Relaxed structures: Fm-3m Pt(110) on I41/amd Mo2N(100)

6 cells of Pt(110) on 2 of Mo2N(100), with [001] along [001]; the film is strained by +1.9% and +0.5% in the plane and −1.2% along its normal. The learned potential PET-MAD placed the film on the substrate, for up to three pairs of terminations. DFT then relaxed up to 6 Å on each side of the interface, with the rest of the substrate held and the rest of the film rigid, and the same atoms of each slab alone.

The interface (Mo48N24Pt54), relaxed in r2SCAN+rVV10:
126
Lattice="0 7.9133 0 -8.5105 0 0 0 0 38.4" pbc="T T F"
N -6.383 0.152 7.321
N -2.128 0.152 7.321
N -4.256 5.768 7.32
N -0.001 5.768 7.32
Mo -6.382 5.973 7.612
Mo -2.127 5.973 7.612
Mo -4.257 7.864 7.615
Mo -0.002 7.864 7.615
Mo -6.383 2.135 7.72
Mo -2.128 2.135 7.72
Mo -8.508 3.792 7.719
Mo -4.253 3.792 7.719
Mo -4.259 6.005 9.573
Mo -0.004 6.005 9.573
Mo -6.379 7.835 9.57
Mo -2.124 7.835 9.57
Mo -4.255 1.75 9.712
Mo 0.001 1.75 9.712
N -6.384 2.045 9.706
N -2.129 2.045 9.706
N -4.255 3.882 9.704
N 0 3.882 9.704
Mo -6.38 4.178 9.708
Mo -2.125 4.178 9.708
N -4.261 5.954 11.722
N -0.006 5.954 11.722
N -6.385 7.891 11.72
N -2.13 7.891 11.72
Mo -8.508 0.13 11.814
Mo -4.253 0.13 11.814
Mo -6.384 2.078 11.808
Mo -2.129 2.078 11.808
Mo -8.509 3.855 11.809
Mo -4.254 3.855 11.809
Mo -6.384 5.805 11.813
Mo -2.128 5.805 11.813
Mo -4.255 1.87 13.906
Mo 0 1.873 13.895
N -6.38 1.968 13.889
N -2.127 1.968 13.884
N -4.255 3.949 13.917
N 0.001 3.949 13.88
Mo -6.384 4.047 13.908
Mo -2.126 4.046 13.907
Mo -4.257 6.022 13.884
Mo -0.001 6.021 13.885
Mo -6.385 7.809 13.881
Mo -2.125 7.809 13.882
Mo -4.255 0.146 16.005
Mo 0 0.173 16.039
Mo -6.377 2.055 16.033
Mo -2.133 2.055 16.031
Mo 0 3.904 16.043
Mo -6.382 5.78 16.041
Mo -2.127 5.78 16.044
N -4.254 5.962 16.048
Mo -4.255 3.88 16.06
N -8.509 5.992 16.072
N -6.382 7.879 16.061
N -2.128 7.878 16.061
N -6.371 1.934 18.116
Mo -4.256 1.893 18.061
N -2.143 1.931 18.1
Mo -0.002 1.992 18.12
N -8.508 4.045 18.09
Mo -6.388 3.995 18.142
Mo -2.118 3.991 18.146
Mo -4.255 5.939 18.097
Mo -8.51 6.068 18.146
Mo -6.392 7.81 18.131
Mo -2.118 7.807 18.131
N -4.254 3.942 18.211
Pt -4.253 7.649 19.901
Pt -0.001 0.109 20.003
Pt -6.561 6.011 20.017
Pt -1.944 6.007 20.016
Pt -7.11 2.506 20.457
Pt -1.385 2.513 20.462
Pt -4.245 2.33 20.613
Pt -8.502 4.6 21.437
Pt -6.014 0.43 21.696
Pt -2.482 0.429 21.691
Pt -5.604 4.361 21.755
Pt -2.898 4.361 21.759
Pt -4.251 6.48 22.84
Pt -7.135 6.357 22.958
Pt -1.366 6.356 22.958
Pt -7.143 2.453 23.103
Pt -1.363 2.452 23.107
Pt -4.253 2.328 23.206
Pt -8.506 0.421 24.302
Pt -8.506 4.439 24.348
Pt -5.703 0.375 24.383
Pt -2.799 0.375 24.38
Pt -5.641 4.447 24.424
Pt -2.861 4.446 24.425
Pt -7.087 2.418 25.779
Pt -4.25 2.418 25.779
Pt -1.413 2.418 25.779
Pt -7.087 6.375 25.779
Pt -4.25 6.375 25.779
Pt -1.413 6.375 25.779
Pt -8.503 0.441 27.123
Pt -5.666 0.441 27.123
Pt -2.829 0.441 27.123
Pt -8.503 4.397 27.123
Pt -5.666 4.397 27.123
Pt -2.829 4.397 27.123
Pt -7.083 2.421 28.481
Pt -4.246 2.421 28.481
Pt -1.409 2.421 28.481
Pt -7.083 6.377 28.481
Pt -4.246 6.377 28.481
Pt -1.409 6.377 28.481
Pt -8.498 0.441 29.982
Pt -5.661 0.441 29.982
Pt -2.824 0.441 29.982
Pt -8.498 4.398 29.982
Pt -5.661 4.398 29.982
Pt -2.824 4.398 29.982
Pt -7.076 2.42 31.122
Pt -4.239 2.42 31.122
Pt -1.403 2.42 31.122
Pt -7.076 6.377 31.122
Pt -4.239 6.377 31.122
Pt -1.403 6.377 31.122

The strained slab of Fm-3m Pt(110) alone (Pt54), relaxed in r2SCAN+rVV10:
54
Lattice="0 7.9133 0 -8.5105 0 0 0 0 24" pbc="T T F"
Pt -7.061 2.36 6.702
Pt -4.225 2.359 6.701
Pt -1.387 2.36 6.701
Pt -7.061 6.316 6.701
Pt -4.224 6.316 6.701
Pt -1.388 6.316 6.701
Pt -8.486 0.381 7.804
Pt -5.649 0.381 7.804
Pt -2.812 0.381 7.804
Pt -8.486 4.338 7.805
Pt -5.649 4.338 7.804
Pt -2.812 4.338 7.804
Pt -7.085 2.36 9.327
Pt -4.248 2.36 9.326
Pt -1.412 2.36 9.326
Pt -7.085 6.316 9.327
Pt -4.248 6.316 9.327
Pt -1.412 6.316 9.327
Pt -8.508 0.381 10.629
Pt -5.671 0.381 10.629
Pt -2.834 0.381 10.629
Pt -8.508 4.338 10.629
Pt -5.671 4.338 10.629
Pt -2.834 4.338 10.629
Pt -7.089 2.36 12.008
Pt -4.252 2.36 12.008
Pt -1.415 2.36 12.008
Pt -7.089 6.316 12.008
Pt -4.252 6.316 12.008
Pt -1.415 6.316 12.008
Pt -8.505 0.383 13.352
Pt -5.668 0.383 13.352
Pt -2.831 0.383 13.352
Pt -8.505 4.339 13.352
Pt -5.668 4.339 13.352
Pt -2.831 4.339 13.352
Pt -7.085 2.362 14.71
Pt -4.248 2.362 14.71
Pt -1.411 2.362 14.71
Pt -7.085 6.319 14.71
Pt -4.248 6.319 14.71
Pt -1.411 6.319 14.71
Pt -8.499 0.383 16.211
Pt -5.663 0.383 16.211
Pt -2.826 0.383 16.211
Pt -8.499 4.34 16.211
Pt -5.663 4.34 16.211
Pt -2.826 4.34 16.211
Pt -7.078 2.362 17.35
Pt -4.241 2.362 17.35
Pt -1.404 2.362 17.35
Pt -7.078 6.319 17.35
Pt -4.241 6.319 17.35
Pt -1.404 6.319 17.35
